Relaxed surfaces of TiMoAl6 (P4/mmm)

Miller indices refer to the conventional cell with roughly a = 3.8 Å, c = 8.4 Å. A slab's termination, or an adsorbate's site, needn't be the most stable one. Unless it was free, the lattice is the bulk crystal's, which may come from another functional.

A (112) slab (30 Al, 5 Mo and 5 Ti atoms), relaxed in PBEsol:
40
Lattice="5.3536 0 0 0 9.9737 0 0 0 23.7485" pbc="T T F"
Al 0 8.562 7.146
Al 0 3.57 7.2
Al 1.376 1.094 7.329
Al 3.978 1.094 7.329
Al 1.386 5.994 7.282
Al 3.967 5.994 7.282
Ti 2.677 8.486 7.41
Mo 2.677 3.47 7.558
Mo 0 2.067 9.629
Al 1.337 4.564 9.596
Al 4.016 4.564 9.596
Al 2.677 7.039 9.596
Ti 0 7.087 9.579
Al 1.335 9.572 9.58
Al 4.019 9.572 9.58
Al 2.677 2.085 9.659
Al 0 0.676 11.874
Mo 2.677 0.676 11.874
Al 1.34 3.167 11.892
Al 4.013 3.167 11.892
Al 0 5.663 11.874
Ti 2.677 5.663 11.874
Al 1.34 8.16 11.856
Al 4.013 8.16 11.856
Al 2.677 9.241 14.09
Mo 0 9.259 14.12
Al 1.335 1.755 14.169
Al 4.019 1.755 14.169
Ti 0 4.24 14.169
Al 2.677 4.288 14.152
Al 1.337 6.762 14.153
Al 4.016 6.762 14.153
Mo 2.677 7.857 16.19
Ti 2.677 2.84 16.339
Al 1.376 0.258 16.419
Al 3.978 0.258 16.419
Al 1.386 5.332 16.467
Al 3.967 5.332 16.467
Al 0 7.756 16.548
Al 0 2.764 16.602

A (101) slab (36 Al, 6 Mo and 6 Ti atoms), relaxed in PBEsol:
48
Lattice="7.5712 0 0 0 9.2274 0 0 0 25.057" pbc="T T F"
Al 1.931 8.797 7.417
Al 7.556 3.878 7.527
Al 7.565 1.218 8.193
Al 3.776 1.365 8.175
Al 1.869 5.694 8.203
Al 5.693 5.709 8.163
Ti 0.041 7.649 9.03
Ti 3.748 7.616 9.042
Mo 1.832 3.025 9.222
Mo 5.737 2.99 9.216
Al 5.663 0.337 9.841
Al 3.794 4.888 9.811
Al 1.905 0.386 9.96
Al 7.564 4.973 9.984
Al 5.678 6.877 10.735
Al 3.788 2.281 10.804
Al 1.892 6.862 10.789
Al 7.57 2.253 10.855
Al 3.802 8.8 11.635
Al 7.556 8.799 11.637
Al 1.905 4.199 11.672
Al 5.665 4.19 11.674
Mo 1.894 1.517 12.541
Mo 5.68 1.498 12.517
Ti 0.001 6.125 12.548
Ti 3.787 6.117 12.509
Al 0.017 3.442 13.422
Al 3.771 3.444 13.42
Al 5.691 8.044 13.385
Al 1.88 8.052 13.383
Al 3.784 0.762 14.202
Al 0.002 0.734 14.253
Al 1.893 5.365 14.322
Al 5.677 5.381 14.268
Al 5.69 2.629 15.097
Al 3.778 7.269 15.073
Al 1.877 2.678 15.216
Al 0.008 7.354 15.246
Mo 1.951 0.025 15.841
Mo 5.617 9.217 15.835
Ti 3.826 4.594 16.027
Ti 7.534 4.627 16.015
Al 7.561 1.65 16.882
Al 3.779 1.797 16.864
Al 1.908 6.533 16.894
Al 5.654 6.549 16.854
Al 3.77 8.364 17.53
Al 5.717 3.445 17.64

A (113) slab (72 Al, 12 Mo and 12 Ti atoms), relaxed in PBEsol:
96
Lattice="5.3536 0 0 0 23.2639 0 0 0 26.3192" pbc="T T F"
Ti 0 0.097 7.44
Al 2.677 0.296 7.362
Al 1.331 14.282 7.772
Al 4.022 14.282 7.772
Al 1.295 2.588 7.873
Al 4.058 2.588 7.873
Al 2.677 4.988 8.23
Al 0 16.632 8.164
Mo 2.677 16.461 8.51
Mo 0 4.819 8.572
Al 1.393 18.917 8.687
Al 3.961 18.917 8.687
Al 1.288 7.308 8.769
Al 4.066 7.308 8.769
Al 0 21.27 8.985
Al 2.677 9.732 9.069
Ti 2.677 21.449 9.172
Ti 0 9.689 9.359
Al 1.32 12.167 9.626
Al 4.034 12.167 9.626
Al 1.328 0.623 9.769
Al 4.025 0.623 9.769
Al 2.677 14.563 10.204
Mo 2.677 3.033 10.329
Mo 0 14.627 10.251
Al 0 3.041 10.356
Al 1.346 17.085 10.707
Al 4.007 17.085 10.707
Al 1.342 5.469 10.78
Al 4.011 5.469 10.78
Al 2.677 19.547 11.114
Ti 0 19.558 11.144
Al 0 7.874 11.247
Ti 2.677 7.92 11.257
Al 1.331 22.005 11.634
Al 4.023 22.005 11.634
Al 1.346 10.364 11.681
Al 4.008 10.364 11.681
Al 0 12.781 12.141
Mo 0 1.173 12.234
Al 2.677 1.204 12.207
Mo 2.677 12.775 12.15
Al 1.338 15.245 12.647
Al 4.015 15.245 12.647
Al 1.337 3.642 12.748
Al 4.016 3.642 12.748
Al 0 17.711 13.107
Ti 2.677 17.726 13.106
Ti 0 6.082 13.213
Al 2.677 6.096 13.213
Al 1.339 20.165 13.571
Al 4.014 20.165 13.571
Al 1.339 8.562 13.672
Al 4.015 8.562 13.672
Al 0 22.603 14.113
Mo 2.677 22.635 14.085
Mo 0 11.032 14.169
Al 2.677 11.027 14.178
Al 1.331 13.444 14.638
Al 4.023 13.444 14.638
Al 1.346 1.803 14.685
Al 4.008 1.803 14.685
Ti 0 15.887 15.062
Al 2.677 15.934 15.073
Ti 2.677 4.249 15.175
Al 0 4.261 15.205
Al 1.335 18.339 15.54
Al 4.019 18.339 15.54
Al 1.331 6.722 15.612
Al 4.023 6.722 15.612
Mo 0 20.775 15.991
Al 2.677 20.767 15.963
Al 0 9.245 16.115
Mo 2.677 9.181 16.069
Al 1.348 23.185 16.551
Al 4.005 23.185 16.551
Al 1.357 11.641 16.693
Al 3.997 11.641 16.693
Ti 2.677 14.118 16.96
Ti 0 2.358 17.148
Al 2.677 2.538 17.334
Al 0 14.075 17.25
Al 1.284 4.891 17.633
Al 4.07 4.891 17.633
Al 1.389 16.5 17.55
Al 3.965 16.5 17.55
Mo 2.677 18.988 17.747
Mo 0 7.347 17.81
Al 0 18.819 18.09
Al 2.677 7.176 18.156
Al 1.382 21.22 18.446
Al 3.972 21.22 18.446
Al 1.346 9.526 18.548
Al 4.008 9.526 18.548
Ti 2.677 0.446 18.879
Al 0 0.248 18.957

A (111) slab (60 Al, 10 Mo and 10 Ti atoms), relaxed in PBEsol:
80
Lattice="5.3536 0 0 0 17.6611 0 0 0 27.4544" pbc="T T F"
Al 2.677 17.324 7.187
Ti 0 17.541 7.42
Al 1.343 6.184 8.033
Al 4.01 6.184 8.033
Al 1.281 15.125 7.981
Al 4.073 15.125 7.981
Al 0 3.822 8.457
Al 2.677 12.814 8.508
Mo 2.677 3.944 8.837
Mo 0 12.838 8.879
Al 1.346 1.58 9.155
Al 4.007 1.58 9.155
Al 1.308 10.508 9.188
Al 4.045 10.508 9.188
Al 2.677 8.112 9.506
Ti 0 7.959 9.78
Al 0 16.784 9.935
Ti 2.677 16.778 9.933
Al 1.344 5.537 10.547
Al 4.01 5.537 10.547
Al 1.34 14.397 10.588
Al 4.014 14.397 10.588
Al 2.677 3.14 11.214
Mo 0 3.159 11.228
Al 0 12.009 11.245
Mo 2.677 12.011 11.23
Al 1.35 9.607 11.729
Al 4.004 9.607 11.729
Al 1.333 0.772 11.784
Al 4.02 0.772 11.784
Al 0 7.199 12.365
Ti 2.677 7.223 12.38
Ti 0 16.03 12.52
Al 2.677 16.013 12.484
Al 1.335 4.79 13.09
Al 4.018 4.79 13.09
Al 1.337 13.625 13.155
Al 4.017 13.625 13.155
Al 0 2.387 13.727
Mo 2.677 2.387 13.727
Mo 0 11.217 13.727
Al 2.677 11.217 13.727
Al 1.337 8.81 14.299
Al 4.017 8.81 14.299
Al 1.335 17.644 14.364
Al 4.018 17.644 14.364
Ti 0 6.405 14.934
Al 2.677 6.421 14.971
Al 0 15.235 15.089
Ti 2.677 15.211 15.074
Al 1.333 4.002 15.67
Al 4.02 4.002 15.67
Al 1.35 12.827 15.726
Al 4.004 12.827 15.726
Mo 0 1.614 16.227
Al 2.677 1.634 16.241
Al 0 10.426 16.21
Mo 2.677 10.424 16.225
Al 1.34 8.037 16.866
Al 4.014 8.037 16.866
Al 1.344 16.898 16.907
Al 4.01 16.898 16.907
Al 0 5.651 17.52
Ti 2.677 5.657 17.522
Ti 0 14.475 17.675
Al 2.677 14.322 17.949
Al 1.346 3.193 18.3
Al 4.007 3.193 18.3
Al 1.308 11.926 18.267
Al 4.045 11.926 18.267
Mo 2.677 0.829 18.617
Mo 0 9.597 18.575
Al 2.677 9.621 18.946
Al 0 0.952 18.997
Al 1.343 16.251 19.421
Al 4.01 16.251 19.421
Al 1.281 7.31 19.473
Al 4.073 7.31 19.473
Ti 0 4.894 20.035
Al 2.677 5.111 20.267

A (213) slab (48 Al, 8 Mo and 8 Ti atoms), relaxed in PBEsol with the first 22 atoms held:
64
Lattice="8.4648 0 0 -1.693 9.829 0 0 0 26.2955" pbc="T T F"
Al 5.079 1.272 11.329
Al 4.232 6.164 11.343
Al 5.925 3.937 11.698
Al 5.079 8.851 11.698
Al 7.618 1.71 12.054
Al 6.772 6.601 12.068
Ti 0 4.374 12.423
Mo -0.846 9.289 12.423
Al 1.693 2.147 12.778
Al 0.846 7.038 12.792
Al 2.539 4.811 13.148
Al 1.693 9.726 13.148
Al 4.232 2.584 13.503
Al 3.386 7.476 13.517
Mo 5.925 0.334 13.872
Ti 5.079 5.249 13.872
Al 6.772 3.022 14.228
Al 5.925 7.913 14.242
Al 0 0.772 14.597
Al -0.846 5.686 14.597
Al 0.846 3.459 14.953
Al 0 8.351 14.967
Al 7.629 1.131 7.47
Al -0.046 4.061 7.761
Al -0.957 8.701 7.768
Ti 1.635 1.774 8.089
Al 2.477 4.463 8.314
Mo 0.877 6.725 8.302
Al 1.615 9.281 8.384
Al 4.26 2.18 8.589
Al 3.458 7.06 8.616
Al 5.142 4.888 9.085
Al 4.26 9.709 9.16
Ti 6.786 2.637 9.542
Mo 5.885 7.581 9.655
Al -0.87 5.389 9.836
Al 0.02 0.373 9.915
Al 0.841 3.117 10.227
Al -0.019 7.983 10.288
Al 2.561 0.846 10.569
Al 1.703 5.768 10.586
Ti 3.393 3.505 10.934
Mo 2.55 8.442 10.98
Mo 2.513 1.181 15.311
Ti 1.685 6.119 15.38
Al 3.36 3.854 15.699
Al 2.53 8.779 15.736
Al 5.07 1.614 15.98
Al 4.242 6.52 16.062
Al 5.896 4.301 16.359
Al 5.096 9.21 16.444
Mo 7.618 2.047 16.689
Ti 6.755 6.961 16.78
Al -0.053 4.781 17.165
Al -0.899 9.69 17.185
Al 1.641 2.513 17.675
Al 0.839 7.505 17.713
Al 3.422 0.333 17.921
Mo 4.254 2.868 17.984
Al 2.616 5.163 17.977
Ti 3.506 7.837 18.207
Al 5.947 0.765 18.51
Al 5.141 5.566 18.598
Al 6.701 3.403 18.778

A (213) slab (48 Al, 8 Mo and 8 Ti atoms), relaxed in PBEsol with the first 24 atoms held:
64
Lattice="8.4648 0 0 -1.693 9.829 0 0 0 25.9401" pbc="T T F"
Al 5.079 1.272 10.974
Al 4.232 6.164 10.988
Al 5.925 3.937 11.343
Al 5.079 8.851 11.343
Al 7.618 1.71 11.698
Al 6.772 6.601 11.712
Ti 0 4.374 12.068
Mo -0.846 9.289 12.068
Al 1.693 2.147 12.423
Al 0.846 7.038 12.437
Al 2.539 4.811 12.792
Al 1.693 9.726 12.792
Al 4.232 2.584 13.148
Al 3.386 7.476 13.162
Mo 5.925 0.334 13.517
Ti 5.079 5.249 13.517
Al 6.772 3.022 13.872
Al 5.925 7.913 13.886
Al 0 0.772 14.242
Al -0.846 5.686 14.242
Al 0.846 3.459 14.597
Al 0 8.351 14.611
Mo 2.539 1.209 14.967
Ti 1.693 6.124 14.967
Al -0.096 4.102 7.402
Al -0.916 8.649 7.471
Ti 1.571 1.778 7.734
Al 2.483 4.442 7.989
Mo 0.904 6.709 7.952
Al 1.625 9.271 8.04
Al 4.254 2.123 8.237
Al 3.484 7.072 8.264
Al 5.163 4.886 8.731
Al 4.276 9.744 8.765
Ti 6.793 2.658 9.174
Mo 5.894 7.594 9.312
Al 0.001 0.388 9.495
Al -0.857 5.391 9.505
Al 0.836 3.113 9.865
Al -0.004 7.968 9.946
Al 2.549 0.838 10.209
Al 1.717 5.764 10.239
Ti 3.395 3.499 10.581
Mo 2.555 8.437 10.637
Al 3.374 3.863 15.347
Al 2.526 8.786 15.369
Al 5.084 1.619 15.627
Al 4.237 6.516 15.699
Al 5.92 4.303 16.009
Al 5.082 9.237 16.026
Mo 7.625 2.07 16.338
Ti 6.772 6.999 16.408
Al -0.024 4.793 16.817
Al -0.877 9.743 16.798
Al 1.673 2.541 17.34
Al 0.854 7.466 17.335
Al 3.446 0.339 17.595
Mo 4.3 2.887 17.63
Al 2.608 5.17 17.627
Ti 3.464 7.842 17.836
Al 5.982 0.78 18.192
Al 5.105 5.584 18.224
Al 6.725 3.433 18.437
Al 5.923 8.457 18.507

A (113) slab (36 Al, 6 Mo and 6 Ti atoms), relaxed in PBEsol with the first 20 atoms held:
48
Lattice="5.3536 0 0 2.6768 11.6319 0 0 0 25.8444" pbc="T T F"
Al 1.338 5.5 10.748
Al 4.015 5.5 10.748
Ti 2.677 7.936 11.223
Al 5.354 7.936 11.223
Al 4.015 10.372 11.698
Al 6.692 10.372 11.698
Al 2.677 1.196 12.191
Mo 5.354 1.196 12.191
Al 1.338 3.652 12.685
Al 4.015 3.652 12.685
Al 2.677 6.088 13.16
Ti 5.354 6.088 13.16
Al 4.015 8.524 13.634
Al 6.692 8.524 13.634
Al 2.677 10.98 14.128
Mo 5.354 10.98 14.128
Al 1.338 1.804 14.621
Al 4.015 1.804 14.621
Ti 2.677 4.24 15.096
Al 5.354 4.24 15.096
Ti 5.354 0.053 7.446
Al 2.677 0.26 7.377
Al 1.295 2.56 7.849
Al 4.059 2.56 7.849
Al 2.677 4.961 8.181
Mo 5.354 4.822 8.532
Al 4.069 7.284 8.732
Al 6.638 7.284 8.732
Al 2.677 9.631 9.05
Ti 5.354 9.794 9.223
Al 1.324 0.604 9.775
Al 4.03 0.604 9.775
Mo 2.677 3.029 10.292
Al 5.354 3.048 10.314
Al 4.023 6.687 15.573
Al 6.685 6.687 15.573
Mo 2.677 9.141 16.026
Al 5.354 9.204 16.084
Al 3.996 11.594 16.659
Al 6.712 11.594 16.659
Ti 5.354 2.423 16.961
Al 2.677 2.382 17.247
Al 1.284 4.806 17.569
Al 4.07 4.806 17.569
Mo 5.354 7.305 17.766
Al 2.677 7.094 18.096
Al 4.005 9.462 18.509
Al 6.702 9.462 18.509

A (001) slab (12 Al, 2 Mo and 2 Ti atoms), relaxed in PBEsol with the first 8 atoms held:
16
Lattice="3.7856 0 0 0 3.7856 0 0 0 29.4129" pbc="T T F"
Al 1.893 0 11.531
Al 0 1.893 11.531
Al 0 0 13.648
Mo 1.893 1.893 13.648
Al 1.893 0 15.765
Al 0 1.893 15.765
Ti 0 0 17.855
Al 1.893 1.893 17.855
Al 1.893 0 7.375
Al 0 1.893 7.375
Ti 0 0 9.429
Al 1.893 1.893 9.43
Al 1.893 0 20.031
Al 0 1.893 20.031
Mo 1.893 1.893 21.969
Al 0 0 22.286

A (111) slab (30 Al, 5 Mo and 5 Ti atoms), relaxed in PBEsol with the first 16 atoms held:
40
Lattice="5.3536 0 0 2.6768 8.8306 0 0 0 26.8125" pbc="T T F"
Al 4.015 8.794 11.168
Al 6.692 8.794 11.168
Al 2.677 6.396 11.81
Ti 5.354 6.396 11.81
Al 1.338 3.999 12.452
Al 4.015 3.999 12.452
Al 2.677 1.575 13.085
Mo 5.354 1.575 13.085
Al 4.015 7.982 13.719
Al 6.692 7.982 13.719
Ti 2.677 5.585 14.361
Al 5.354 5.585 14.361
Al 1.338 3.187 15.003
Al 4.015 3.187 15.003
Mo 2.677 0.764 15.636
Al 5.354 0.764 15.636
Al 4.024 5.403 7.414
Al 6.684 5.403 7.414
Al 2.677 3.073 7.866
Mo 5.354 3.161 8.233
Al 1.306 0.825 8.593
Al 4.048 0.825 8.593
Al 5.354 7.285 8.947
Ti 2.677 7.148 9.203
Al 4.018 4.758 9.934
Al 6.689 4.758 9.934
Mo 2.677 2.355 10.602
Al 5.354 2.357 10.606
Al 4.02 7.225 16.287
Al 6.687 7.225 16.287
Al 2.677 4.801 16.914
Ti 5.354 4.823 16.907
Al 1.336 2.331 17.675
Al 4.017 2.331 17.675
Mo 2.677 8.789 17.991
Al 2.677 0.023 18.37
Al 3.956 6.49 18.874
Al 6.752 6.49 18.874
Ti 2.677 4.06 19.421
Al 5.354 4.268 19.631

A (100) slab (18 Al, 3 Mo and 3 Ti atoms), relaxed in PBEsol with the first 8 atoms held:
24
Lattice="3.7856 0 0 0 8.4151 0 0 0 24.164" pbc="T T F"
Al 1.893 0 11.136
Al 0 2.09 11.136
Mo 1.893 4.208 11.136
Al 0 6.325 11.136
Ti 0 0 13.028
Al 1.893 2.09 13.028
Al 0 4.208 13.028
Al 1.893 6.325 13.028
Al 1.893 0 7.331
Al 0 2.25 7.28
Al 0 6.165 7.28
Mo 1.893 4.208 7.583
Ti 0 0 9.232
Al 1.893 2.097 9.203
Al 1.893 6.318 9.203
Al 0 4.208 9.283
Al 1.893 0 14.95
Mo 1.893 4.208 14.854
Al 0 2.119 14.951
Al 0 6.296 14.951
Ti 0 0 16.814
Al 0 4.208 16.805
Al 1.893 2.096 16.877
Al 1.893 6.319 16.877
